Relaxed structures: P-62m Pd2Si(10-10) on Fm-3m YSb(100)

5 cells of Pd2Si(10-10) on 6 of YSb(100), with [1-216] along [01-3]; the film is strained by +3.9% and −1.9% in the plane and −1.1% along its normal. The learned potential PET-MAD placed the film on the substrate, for up to three pairs of terminations. DFT then relaxed up to 6 Å on each side of the interface, with the rest of the substrate held and the rest of the film rigid, and the same atoms of each slab alone.

The interface (90 Pd, 24 Sb, 45 Si and 24 Y atoms), relaxed in r2SCAN+rVV10:
183
Lattice="4.3787 8.7574 0 -8.7574 8.7574 0 0 0 40.32" pbc="T T F"
Sb -0.003 0.008 6.882
Sb -4.381 4.386 6.882
Sb -0.003 4.386 6.882
Sb -4.381 8.765 6.882
Sb -0.003 8.765 6.882
Sb -4.381 13.144 6.882
Y -2.193 2.198 7.13
Y -6.572 6.577 7.13
Y -2.193 6.577 7.13
Y 2.186 6.577 7.13
Y -6.572 10.955 7.13
Y -2.193 10.955 7.13
Y 0.001 0.006 10.04
Y -4.378 4.385 10.04
Y 0.001 4.385 10.04
Y -4.378 8.764 10.04
Y 0.001 8.764 10.04
Y -4.378 13.142 10.04
Sb -2.191 2.196 10.12
Sb -6.569 6.575 10.12
Sb -2.191 6.575 10.12
Sb 2.188 6.575 10.12
Sb -6.569 10.953 10.12
Sb -2.191 10.953 10.12
Sb -4.367 4.409 13.121
Sb -0.02 4.375 13.11
Y 2.163 6.573 13.121
Sb -0.027 8.804 13.056
Y -2.179 2.181 13.18
Y -6.572 6.583 13.221
Y -2.195 6.601 13.219
Sb -8.75 8.754 13.156
Sb -4.389 8.78 13.163
Y -6.563 10.967 13.165
Y -2.216 11.005 13.212
Sb -4.402 13.169 13.223
Y -0.085 8.869 16.026
Y -4.251 4.361 16.126
Y -0.057 4.43 16.136
Sb 2.021 6.657 16.118
Y 4.306 8.67 16.219
Y -4.271 8.846 16.223
Sb -6.654 10.903 16.29
Sb -2.192 11.088 16.34
Sb -2.107 2.134 16.351
Sb -2.138 6.641 16.432
Y -4.529 13.186 16.402
Sb -2.225 15.342 16.43
Pd 0.441 7.075 18.341
Pd -6.573 8.889 18.324
Pd 1.364 3.621 18.49
Pd -0.463 10.675 18.457
Pd -1.313 14.097 18.581
Si 2.5 5.796 18.703
Si 1.533 9.31 18.703
Pd -0.588 1.287 18.844
Si -4.557 7.478 18.829
Pd -2.257 8.179 18.815
Si -5.393 11.042 18.781
Si -3.67 4.065 18.927
Pd -1.4 4.742 18.887
Pd -3.164 11.731 18.873
Pd -3.971 15.184 18.863
Pd 2.649 7.758 20.297
Si -8.161 8.435 20.339
Pd -4.366 9.439 20.346
Si -0.236 3.191 20.417
Si -1.119 6.671 20.407
Si -1.989 10.15 20.409
Pd -5.254 12.971 20.416
Pd 0.931 5.39 20.529
Pd 0.045 8.85 20.525
Pd 1.727 11.253 20.513
Si -2.895 13.668 20.49
Pd -3.532 5.994 20.561
Pd -6.134 7.158 20.62
Pd -6.975 10.553 20.556
Pd -0.876 12.352 20.665
Pd -0.656 1.167 21.867
Pd -1.497 4.687 21.883
Pd -2.394 8.189 21.861
Pd -3.303 11.632 21.874
Pd -4.186 15.21 21.863
Si 2.356 5.83 22.338
Si 1.495 9.271 22.342
Si -5.537 11.061 22.343
Si -3.733 4.057 22.375
Si -4.64 7.627 22.366
Pd 0.89 3.471 22.659
Pd -0.001 6.986 22.673
Pd -7.06 8.726 22.736
Pd -0.916 10.445 22.721
Pd -1.851 13.961 22.767
Pd -2.133 2.624 23.798
Pd -3.009 6.127 23.798
Pd 3.122 7.879 23.798
Pd -3.884 9.63 23.798
Pd -4.76 13.133 23.798
Si 0.151 1.392 24.14
Si -0.724 4.895 24.14
Si -1.6 8.398 24.14
Si -2.476 11.901 24.14
Si -3.352 15.404 24.14
Pd 1.536 5.549 24.526
Pd -5.47 7.301 24.526
Pd 0.66 9.052 24.526
Pd -6.346 10.803 24.526
Pd -0.216 12.555 24.526
Pd 0.354 3.317 25.982
Pd -2.182 4.474 25.985
Si -4.232 5.774 25.984
Pd -0.521 6.82 25.982
Si 1.898 7.526 25.984
Pd -3.057 7.977 25.985
Pd -7.527 8.571 25.982
Si -5.107 9.277 25.984
Pd 3.073 9.728 25.985
Pd -1.397 10.323 25.982
Si 1.023 11.029 25.984
Pd -3.933 11.48 25.985
Si -5.983 12.78 25.984
Pd -2.273 13.826 25.982
Pd -4.809 14.982 25.985
Pd 1.534 5.547 27.441
Pd -5.471 7.299 27.441
Pd 0.659 9.05 27.441
Pd -6.347 10.802 27.441
Pd -0.217 12.553 27.441
Si 0.151 1.393 27.83
Si -0.724 4.896 27.83
Si -1.6 8.399 27.83
Si -2.476 11.902 27.83
Si -3.352 15.405 27.83
Pd -2.134 2.623 28.169
Pd -3.01 6.126 28.169
Pd 3.12 7.877 28.169
Pd -3.886 9.629 28.169
Pd -4.762 13.132 28.169
Pd 0.88 3.481 29.267
Pd 0.005 6.984 29.267
Pd -7.001 8.735 29.267
Pd -0.871 10.487 29.267
Pd -1.747 13.99 29.267
Si -3.75 4.061 29.628
Si 2.381 5.812 29.628
Si -4.625 7.564 29.628
Si 1.505 9.315 29.628
Si -5.501 11.066 29.628
Pd -0.642 1.175 30.064
Pd -1.518 4.678 30.064
Pd -2.393 8.181 30.064
Pd -3.269 11.684 30.064
Pd -4.145 15.187 30.064
Pd 0.9 5.366 31.382
Pd -6.106 7.117 31.382
Pd 0.025 8.868 31.382
Pd -6.981 10.62 31.382
Pd -0.851 12.371 31.382
Si -0.247 3.171 31.567
Pd -3.502 5.992 31.555
Si -1.123 6.674 31.567
Pd 2.628 7.744 31.555
Si -8.129 8.425 31.567
Pd -4.378 9.495 31.555
Si -1.999 10.177 31.567
Pd 1.752 11.247 31.555
Pd -5.254 12.998 31.555
Si -2.874 13.68 31.567
Pd -0.543 1.209 33.003
Pd -1.419 4.712 33.003
Pd -2.294 8.214 33.003
Pd -3.17 11.717 33.003
Pd -4.046 15.22 33.003
Si -3.707 4.033 33.234
Si 2.424 5.784 33.234
Si -4.582 7.536 33.234
Si 1.548 9.287 33.234
Si -5.458 11.039 33.234
Pd 1.354 3.634 33.468
Pd 0.478 7.137 33.468
Pd -6.528 8.889 33.468
Pd -0.398 10.64 33.468
Pd -1.273 14.143 33.468

The strained slab of P-62m Pd2Si(10-10) alone (90 Pd and 45 Si atoms), relaxed in r2SCAN+rVV10:
135
Lattice="4.3787 8.7574 0 -8.7574 8.7574 0 0 0 28" pbc="T T F"
Pd 1.359 3.639 6.516
Pd 0.483 7.142 6.516
Pd -6.523 8.893 6.516
Pd -0.392 10.645 6.516
Pd -1.268 14.148 6.516
Si -3.701 4.046 6.756
Si 2.429 5.797 6.756
Si -4.577 7.548 6.757
Si 1.553 9.299 6.756
Si -5.453 11.051 6.756
Pd -0.56 1.213 6.975
Pd -1.436 4.719 6.975
Pd -2.312 8.22 6.975
Pd -3.187 11.723 6.975
Pd -4.064 15.227 6.975
Si -0.249 3.178 8.395
Pd -3.52 6.003 8.417
Si -1.125 6.681 8.398
Pd 2.61 7.754 8.417
Si -8.131 8.433 8.397
Pd -4.396 9.505 8.414
Si -2.001 10.184 8.396
Pd 1.735 11.257 8.412
Pd -5.272 13.008 8.414
Si -2.877 13.687 8.396
Pd 0.9 5.374 8.601
Pd -6.106 7.125 8.602
Pd 0.024 8.877 8.602
Pd -6.981 10.628 8.601
Pd -0.851 12.379 8.602
Pd -0.666 1.186 9.898
Pd -1.542 4.687 9.898
Pd -2.418 8.191 9.898
Pd -3.294 11.694 9.898
Pd -4.169 15.197 9.898
Si -3.768 4.078 10.363
Si 2.362 5.83 10.363
Si -4.644 7.582 10.363
Si 1.486 9.334 10.363
Si -5.52 11.085 10.363
Pd 0.835 3.477 10.716
Pd -0.043 6.979 10.717
Pd -7.048 8.731 10.717
Pd -0.918 10.482 10.717
Pd -1.794 13.984 10.717
Pd -2.147 2.631 11.813
Pd -3.023 6.133 11.813
Pd 3.108 7.885 11.813
Pd -3.898 9.636 11.813
Pd -4.774 13.139 11.813
Si 0.137 1.399 12.155
Si -0.738 4.902 12.155
Si -1.614 8.405 12.155
Si -2.49 11.907 12.155
Si -3.366 15.41 12.155
Pd 1.522 5.555 12.541
Pd -5.484 7.307 12.541
Pd 0.646 9.058 12.541
Pd -6.36 10.81 12.541
Pd -0.23 12.561 12.541
Pd 0.34 3.323 13.997
Pd -2.196 4.48 14.001
Si -4.246 5.781 13.999
Pd -0.536 6.826 13.997
Si 1.884 7.532 13.999
Pd -3.071 7.983 14.001
Pd -7.541 8.578 13.997
Si -5.122 9.284 13.999
Pd 3.059 9.734 14.001
Pd -1.411 10.329 13.997
Si 1.009 11.035 13.999
Pd -3.947 11.486 14.001
Si -5.997 12.787 13.999
Pd -2.287 13.832 13.997
Pd -4.823 14.989 14.001
Pd 1.52 5.554 15.456
Pd -5.486 7.305 15.456
Pd 0.645 9.056 15.456
Pd -6.361 10.808 15.456
Pd -0.231 12.559 15.456
Si 0.137 1.4 15.845
Si -0.739 4.903 15.845
Si -1.614 8.405 15.845
Si -2.49 11.909 15.845
Si -3.366 15.411 15.845
Pd -2.148 2.629 16.184
Pd -3.024 6.132 16.184
Pd 3.106 7.883 16.184
Pd -3.9 9.635 16.184
Pd -4.776 13.138 16.184
Pd 0.866 3.487 17.282
Pd -0.01 6.99 17.282
Pd -7.016 8.742 17.282
Pd -0.885 10.493 17.282
Pd -1.761 13.996 17.282
Si -3.764 4.067 17.644
Si 2.367 5.818 17.644
Si -4.639 7.57 17.644
Si 1.491 9.321 17.644
Si -5.515 11.073 17.644
Pd -0.656 1.182 18.08
Pd -1.532 4.685 18.08
Pd -2.408 8.188 18.08
Pd -3.283 11.69 18.08
Pd -4.159 15.193 18.08
Pd 0.886 5.372 19.397
Pd -6.12 7.123 19.397
Pd 0.01 8.875 19.397
Pd -6.995 10.626 19.397
Pd -0.865 12.378 19.397
Si -0.261 3.177 19.582
Pd -3.516 5.999 19.571
Si -1.137 6.68 19.582
Pd 2.614 7.75 19.571
Si -8.143 8.432 19.582
Pd -4.392 9.502 19.571
Si -2.013 10.183 19.582
Pd 1.738 11.253 19.571
Pd -5.268 13.004 19.571
Si -2.889 13.686 19.582
Pd -0.557 1.215 21.019
Pd -1.433 4.718 21.019
Pd -2.308 8.221 21.019
Pd -3.184 11.724 21.019
Pd -4.06 15.227 21.019
Si -3.721 4.039 21.25
Si 2.409 5.791 21.25
Si -4.596 7.542 21.25
Si 1.534 9.294 21.25
Si -5.472 11.045 21.25
Pd 1.34 3.64 21.483
Pd 0.464 7.143 21.483
Pd -6.542 8.895 21.483
Pd -0.412 10.646 21.483
Pd -1.288 14.149 21.483

The interface (90 Pd, 24 Sb, 45 Si and 24 Y atoms), relaxed in r2SCAN+rVV10:
183
Lattice="4.3787 8.7574 0 -8.7574 8.7574 0 0 0 40.32" pbc="T T F"
Sb -0.003 0.008 6.75
Sb -4.381 4.386 6.75
Sb -0.003 4.386 6.75
Sb -4.381 8.765 6.75
Sb -0.003 8.765 6.75
Sb -4.381 13.144 6.75
Y -2.193 2.198 6.999
Y -6.572 6.577 6.999
Y -2.193 6.577 6.999
Y 2.186 6.577 6.999
Y -6.572 10.955 6.999
Y -2.193 10.955 6.999
Y 0.001 0.006 9.908
Y -4.378 4.385 9.908
Y 0.001 4.385 9.908
Y -4.378 8.764 9.908
Y 0.001 8.764 9.908
Y -4.378 13.142 9.908
Sb -2.191 2.196 9.988
Sb -6.569 6.575 9.988
Sb -2.191 6.575 9.988
Sb 2.188 6.575 9.988
Sb -6.569 10.953 9.988
Sb -2.191 10.953 9.988
Sb -4.347 8.724 12.934
Sb -0.002 0.009 13.021
Y 2.199 6.544 13.045
Y -6.571 6.58 13.026
Sb 0.018 8.729 13.015
Y -6.54 10.948 12.994
Sb -4.348 13.135 13.002
Sb -0.009 13.108 12.973
Y -2.177 2.177 13.091
Sb 0.032 4.354 13.106
Y -2.157 6.515 13.075
Y -2.178 10.91 13.081
Y -4.283 8.62 15.915
Sb -6.373 10.864 16.011
Y -0.071 13.136 15.967
Sb -6.628 6.632 16.126
Y -0.055 8.616 16.051
Y -8.687 8.846 16.086
Y -4.257 13.081 16.055
Sb -2.177 6.428 16.224
Sb 2.315 6.557 16.22
Sb 2.204 10.922 16.25
Y 0.126 4.287 16.307
Sb -2.202 10.835 16.325
Pd 2.267 8.398 18.334
Pd -4.799 10.345 18.303
Pd -3.877 6.753 18.4
Pd -3.019 3.33 18.503
Si -5.887 8.061 18.529
Pd -5.684 13.782 18.468
Pd -2.176 9.215 18.627
Si 0.308 9.901 18.614
Si -6.891 11.527 18.571
Pd -0.5 2.052 18.716
Si 1.016 6.312 18.663
Pd -3.857 16.073 18.656
Pd -1.293 5.686 18.75
Pd -3.034 12.633 18.803
Si -0.663 13.329 18.767
Pd 0.751 4.316 19.961
Pd -0.091 7.965 19.974
Pd -7.125 9.546 19.954
Pd -0.924 11.334 20.09
Pd -1.818 14.893 20.072
Si -2.39 7.277 20.316
Si 3.738 8.82 20.273
Si -3.276 10.696 20.308
Si -4.149 14.186 20.316
Si -1.513 3.707 20.356
Pd -4.546 8.508 20.578
Pd -5.512 11.913 20.627
Pd -3.661 5.003 20.719
Pd 2.303 6.687 20.739
Pd 1.63 10.203 20.657
Pd 0.213 2.302 21.866
Pd -0.682 5.842 21.851
Pd -1.579 9.306 21.876
Pd -2.438 12.815 21.866
Pd -3.309 16.334 21.885
Si 1.593 4.554 22.204
Si 0.722 8.126 22.227
Si -6.298 9.838 22.193
Si -5.384 6.361 22.269
Si -0.115 11.606 22.276
Pd -2.254 3.493 22.61
Pd -3.147 7.024 22.585
Pd 2.992 8.741 22.581
Pd -4.045 10.494 22.569
Pd -4.906 13.98 22.563
Si -1.036 1.971 24.038
Pd 0.139 4.173 24.04
Pd -4.331 4.768 24.036
Si -1.911 5.474 24.038
Pd 1.799 6.519 24.036
Pd -0.737 7.676 24.04
Pd -5.207 8.271 24.036
Si -2.787 8.976 24.038
Pd -7.743 9.427 24.04
Pd 0.923 10.022 24.036
Pd -1.613 11.179 24.04
Pd -6.083 11.773 24.036
Si -3.663 12.479 24.038
Pd -2.488 14.682 24.04
Si -4.538 15.982 24.038
Pd -2.275 3.495 25.495
Pd -3.151 6.998 25.495
Pd 2.979 8.749 25.495
Pd -4.027 10.501 25.495
Pd -4.902 14.004 25.495
Si 1.596 4.595 25.884
Si -5.41 6.347 25.884
Si 0.72 8.098 25.884
Si -6.285 9.85 25.884
Si -0.155 11.601 25.884
Pd 0.186 2.322 26.223
Pd -0.689 5.825 26.223
Pd -1.565 9.328 26.223
Pd -2.441 12.831 26.223
Pd -3.317 16.334 26.223
Pd -3.753 4.95 27.392
Pd 2.377 6.702 27.392
Pd -4.629 8.454 27.392
Pd 1.501 10.205 27.392
Pd -5.505 11.956 27.392
Si -1.469 3.719 27.734
Si -2.345 7.222 27.734
Si 3.786 8.973 27.734
Si -3.22 10.725 27.734
Si -4.096 14.227 27.734
Pd 0.791 4.372 28.12
Pd -0.085 7.875 28.12
Pd -7.09 9.627 28.12
Pd -0.96 11.378 28.12
Pd -1.836 14.881 28.12
Pd -0.422 2.139 29.502
Pd -1.297 5.642 29.502
Si 1.159 6.351 29.547
Si -5.847 8.102 29.547
Pd -2.173 9.145 29.502
Si 0.283 9.854 29.547
Si -6.723 11.605 29.547
Pd -3.049 12.648 29.502
Si -0.592 13.357 29.547
Pd -3.925 16.151 29.502
Pd -2.925 3.301 29.607
Pd -3.801 6.804 29.607
Pd 2.329 8.555 29.607
Pd -4.677 10.306 29.607
Pd -5.553 13.809 29.607
Pd 0.738 4.355 30.947
Pd -0.138 7.858 30.947
Pd -7.144 9.61 30.947
Pd -1.014 11.361 30.947
Pd -1.89 14.864 30.947
Si -1.488 3.71 31.465
Si -2.363 7.213 31.465
Si 3.767 8.964 31.465
Si -3.239 10.716 31.465
Si -4.115 14.219 31.465
Pd -3.85 4.903 31.795
Pd 2.28 6.654 31.795
Pd -4.726 8.405 31.795
Pd 1.404 10.157 31.795
Pd -5.602 11.908 31.795
Pd 0.354 2.388 32.901
Pd -0.522 5.891 32.901
Pd -7.528 7.642 32.901
Pd -1.397 9.393 32.901
Pd -2.273 12.896 32.901
Si 1.6 4.587 33.178
Si -5.406 6.338 33.178
Si 0.724 8.09 33.178
Si -6.282 9.841 33.178
Si -0.151 11.593 33.178
Pd -2.249 3.477 33.6
Pd -3.125 6.98 33.6
Pd 3.006 8.732 33.6
Pd -4 10.483 33.6
Pd -4.876 13.986 33.6

The strained slab of P-62m Pd2Si(10-10) alone (90 Pd and 45 Si atoms), relaxed in r2SCAN+rVV10:
135
Lattice="4.3787 8.7574 0 -8.7574 8.7574 0 0 0 28.8" pbc="T T F"
Pd -3.097 3.216 6.817
Pd -3.973 6.719 6.817
Pd 2.157 8.471 6.817
Pd -4.848 10.222 6.817
Pd -5.724 13.725 6.817
Si 1.046 6.289 6.953
Si -5.96 8.041 6.953
Si 0.17 9.792 6.953
Si -6.836 11.544 6.953
Si -0.706 13.295 6.953
Pd -0.514 2.101 7.222
Pd -1.39 5.604 7.222
Pd -2.265 9.107 7.222
Pd -3.141 12.61 7.222
Pd -4.017 16.113 7.222
Pd 0.746 4.328 8.302
Pd -0.13 7.831 8.302
Pd -7.136 9.582 8.302
Pd -1.006 11.334 8.302
Pd -1.882 14.837 8.302
Si -1.579 3.683 8.647
Si -2.455 7.186 8.647
Si 3.675 8.937 8.647
Si -3.33 10.689 8.647
Si -4.206 14.192 8.647
Pd -3.857 4.88 9.084
Pd 2.274 6.632 9.084
Pd -4.732 8.383 9.084
Pd 1.398 10.135 9.084
Pd -5.608 11.886 9.084
Pd 0.265 2.321 10.242
Pd -0.611 5.824 10.242
Pd -1.487 9.327 10.242
Pd -2.362 12.83 10.242
Pd -3.238 16.333 10.242
Si 1.609 4.572 10.557
Si -5.397 6.323 10.557
Si 0.734 8.075 10.557
Si -6.272 9.826 10.557
Si -0.142 11.578 10.557
Pd -2.241 3.475 10.909
Pd -3.117 6.978 10.909
Pd 3.013 8.729 10.909
Pd -3.993 10.48 10.909
Pd -4.868 13.983 10.909
Si -1.012 1.951 12.385
Pd 0.163 4.153 12.386
Pd -4.307 4.748 12.383
Si -1.888 5.454 12.385
Pd 1.823 6.499 12.383
Pd -0.713 7.656 12.386
Pd -5.183 8.251 12.383
Si -2.763 8.957 12.385
Pd -7.719 9.408 12.386
Pd 0.947 10.002 12.383
Pd -1.589 11.159 12.386
Pd -6.059 11.754 12.383
Si -3.639 12.46 12.385
Pd -2.465 14.662 12.386
Si -4.515 15.963 12.385
Pd -2.252 3.475 13.842
Pd -3.127 6.978 13.842
Pd 3.003 8.73 13.842
Pd -4.003 10.481 13.842
Pd -4.879 13.984 13.842
Si 1.62 4.576 14.231
Si -5.386 6.327 14.231
Si 0.744 8.079 14.231
Si -6.262 9.83 14.231
Si -0.132 11.582 14.231
Pd 0.21 2.302 14.57
Pd -0.666 5.805 14.57
Pd -1.542 9.308 14.57
Pd -2.417 12.811 14.57
Pd -3.293 16.314 14.57
Pd -3.729 4.931 15.739
Pd 2.401 6.682 15.739
Pd -4.605 8.434 15.739
Pd 1.525 10.185 15.739
Pd -5.481 11.937 15.739
Si -1.445 3.699 16.081
Si -2.321 7.202 16.081
Si 3.809 8.953 16.081
Si -3.197 10.705 16.081
Si -4.072 14.208 16.081
Pd 0.815 4.353 16.467
Pd -0.061 7.856 16.467
Pd -7.067 9.607 16.467
Pd -0.937 11.359 16.467
Pd -1.812 14.862 16.467
Pd -0.398 2.12 17.848
Pd -1.274 5.622 17.848
Pd -2.149 9.125 17.848
Pd -3.025 12.628 17.848
Pd -3.901 16.131 17.848
Si 1.183 6.331 17.894
Si -5.823 8.082 17.894
Si 0.307 9.834 17.894
Si -6.699 11.585 17.894
Si -0.569 13.337 17.894
Pd -2.902 3.281 17.954
Pd -3.778 6.784 17.954
Pd 2.353 8.535 17.954
Pd -4.653 10.287 17.954
Pd -5.529 13.79 17.954
Pd 0.761 4.335 19.294
Pd -0.115 7.838 19.294
Pd -7.121 9.59 19.294
Pd -0.99 11.341 19.294
Pd -1.866 14.844 19.294
Si -1.464 3.69 19.811
Si -2.34 7.193 19.811
Si 3.79 8.944 19.811
Si -3.216 10.696 19.811
Si -4.091 14.199 19.811
Pd -3.827 4.883 20.142
Pd 2.303 6.634 20.142
Pd -4.703 8.386 20.142
Pd 1.428 10.137 20.142
Pd -5.578 11.889 20.142
Pd 0.378 2.368 21.247
Pd -0.498 5.871 21.247
Pd -7.504 7.622 21.247
Pd -1.374 9.374 21.247
Pd -2.25 12.877 21.247
Si 1.624 4.567 21.525
Si -5.382 6.319 21.525
Si 0.748 8.07 21.525
Si -6.258 9.822 21.525
Si -0.128 11.573 21.525
Pd -2.225 3.457 21.946
Pd -3.101 6.96 21.946
Pd 3.029 8.712 21.946
Pd -3.977 10.463 21.946
Pd -4.853 13.966 21.946

The interface (90 Pd, 24 Sb, 45 Si and 24 Y atoms), relaxed in r2SCAN+rVV10:
183
Lattice="4.3787 8.7574 0 -8.7574 8.7574 0 0 0 40.32" pbc="T T F"
Sb -0.003 0.008 6.861
Sb -4.381 4.386 6.861
Sb -0.003 4.386 6.861
Sb -4.381 8.765 6.861
Sb -0.003 8.765 6.861
Sb -4.381 13.144 6.861
Y -2.193 2.198 7.11
Y -6.572 6.577 7.11
Y -2.193 6.577 7.11
Y 2.186 6.577 7.11
Y -6.572 10.955 7.11
Y -2.193 10.955 7.11
Y 0.001 0.006 10.019
Y -4.378 4.385 10.019
Y 0.001 4.385 10.019
Y -4.378 8.764 10.019
Y 0.001 8.764 10.019
Y -4.378 13.142 10.019
Sb -2.191 2.196 10.099
Sb -6.569 6.575 10.099
Sb -2.191 6.575 10.099
Sb 2.188 6.575 10.099
Sb -6.569 10.953 10.099
Sb -2.191 10.953 10.099
Sb -0.001 0.025 13.075
Sb 0.009 4.377 13.104
Y -6.567 6.584 13.133
Sb -0.012 8.778 13.115
Y -6.546 10.943 13.113
Sb -4.376 13.142 13.082
Y -2.206 2.212 13.197
Y -2.201 6.556 13.177
Y 2.185 6.587 13.168
Sb -4.359 8.747 13.151
Y -2.204 10.953 13.186
Sb -0.028 13.134 13.178
Y 0.001 0.138 16.078
Y 0.06 4.354 16.148
Y -0.087 8.756 16.137
Y -4.428 13.186 16.099
Sb -6.475 10.917 16.156
Sb -2.369 15.422 16.248
Sb -2.135 6.465 16.26
Sb 2.208 6.677 16.261
Y -4.372 8.659 16.265
Y -0.15 13.277 16.274
Sb 2.175 10.937 16.414
Sb -2.291 10.979 16.541
Pd 2.352 8.655 18.29
Pd -4.706 10.831 18.283
Pd -2.842 3.684 18.483
Pd -3.597 6.83 18.459
Pd -5.642 14.104 18.464
Si -6.954 9.986 18.726
Pd -2.746 13.039 18.727
Pd -3.594 16.498 18.713
Pd -0.352 2.324 18.814
Pd -0.928 5.978 18.759
Si -5.9 6.426 18.822
Pd -1.992 9.469 18.821
Si 0.949 4.438 18.862
Si 0.09 8.163 18.927
Si -0.704 11.646 18.877
Pd -5.356 8.527 20.1
Pd -4.554 4.899 20.301
Pd 1.566 6.746 20.334
Pd 0.782 10.182 20.291
Pd -6.223 12.024 20.328
Si 2.969 8.916 20.561
Si -4.023 10.664 20.558
Si -2.31 3.735 20.739
Si -3.205 7.276 20.692
Si -4.895 14.214 20.66
Pd -7.93 9.604 20.913
Pd -2.672 14.88 20.932
Pd -0.079 4.36 20.979
Pd -0.979 7.872 21
Pd -1.814 11.345 20.98
Pd -1.233 2.131 22.414
Si 1.178 2.819 22.438
Pd -4.705 6.806 22.436
Si -6.727 8.095 22.414
Pd -5.542 10.261 22.412
Pd -3.883 12.647 22.429
Si -1.483 13.335 22.443
Pd -4.743 16.165 22.382
Pd 2.323 5.045 22.467
Pd -2.145 5.64 22.488
Si 0.277 6.341 22.451
Pd 1.466 8.547 22.457
Pd -3.009 9.147 22.471
Si -0.587 9.83 22.458
Pd 0.56 12.018 22.478
Pd -0.092 4.349 23.887
Pd -0.967 7.852 23.887
Pd -7.973 9.604 23.887
Pd -1.843 11.355 23.887
Pd -2.719 14.858 23.887
Si -2.351 3.698 24.276
Si -3.226 7.201 24.276
Si 2.904 8.953 24.276
Si -4.102 10.704 24.276
Si -4.978 14.207 24.276
Pd -4.636 4.928 24.615
Pd 1.494 6.679 24.615
Pd -5.512 8.43 24.615
Pd 0.618 10.182 24.615
Pd -6.388 11.933 24.615
Pd -0.694 2.302 25.784
Pd -1.57 5.805 25.784
Pd -2.445 9.308 25.784
Pd -3.321 12.811 25.784
Pd -4.197 16.314 25.784
Si 0.715 4.573 26.126
Si -6.291 6.324 26.126
Si -0.161 8.076 26.126
Si -7.167 9.827 26.126
Si -1.037 11.579 26.126
Pd -3.156 3.475 26.512
Pd -4.031 6.978 26.512
Pd 2.099 8.73 26.512
Pd -4.907 10.481 26.512
Pd -5.783 13.984 26.512
Pd 0.133 0.648 27.971
Si -1.917 1.949 27.97
Pd -0.743 4.151 27.971
Si -2.793 5.452 27.97
Pd 0.918 6.497 27.968
Si 3.337 7.203 27.97
Pd -1.618 7.654 27.971
Pd -6.088 8.249 27.968
Si -3.669 8.955 27.97
Pd 0.042 10 27.968
Pd -2.494 11.157 27.971
Pd -6.964 11.752 27.968
Si -4.544 12.458 27.97
Pd -0.834 13.503 27.968
Pd -3.37 14.66 27.971
Pd -3.15 3.471 29.437
Pd -4.025 6.974 29.437
Pd 2.105 8.725 29.437
Pd -4.901 10.477 29.437
Pd -5.777 13.98 29.437
Si 0.7 4.574 29.8
Si -6.306 6.325 29.8
Si -0.176 8.076 29.8
Si -7.182 9.828 29.8
Si -1.052 11.579 29.8
Pd -0.645 2.313 30.101
Pd -1.521 5.816 30.101
Pd -2.397 9.319 30.101
Pd -3.273 12.822 30.101
Pd -4.148 16.325 30.101
Pd -4.746 4.885 31.255
Pd 1.384 6.636 31.255
Pd -5.622 8.388 31.255
Pd 0.508 10.139 31.255
Pd -6.498 11.89 31.255
Si -2.482 3.674 31.698
Si -3.358 7.177 31.698
Si 2.772 8.928 31.698
Si -4.234 10.68 31.698
Si -5.109 14.183 31.698
Pd -0.173 4.315 32.04
Pd -1.049 7.818 32.04
Pd -8.055 9.57 32.04
Pd -1.925 11.321 32.04
Pd -2.801 14.824 32.04
Pd -1.439 2.087 33.136
Pd -2.315 5.59 33.136
Pd -3.191 9.093 33.136
Pd -4.066 12.596 33.136
Pd -4.942 16.099 33.136
Si 1.016 2.782 33.419
Si 0.14 6.285 33.419
Si -6.866 8.037 33.419
Si -0.736 9.788 33.419
Si -1.611 13.291 33.419
Pd 2.111 4.955 33.503
Pd -4.895 6.706 33.503
Pd 1.235 8.458 33.503
Pd -5.771 10.209 33.503
Pd 0.359 11.961 33.503
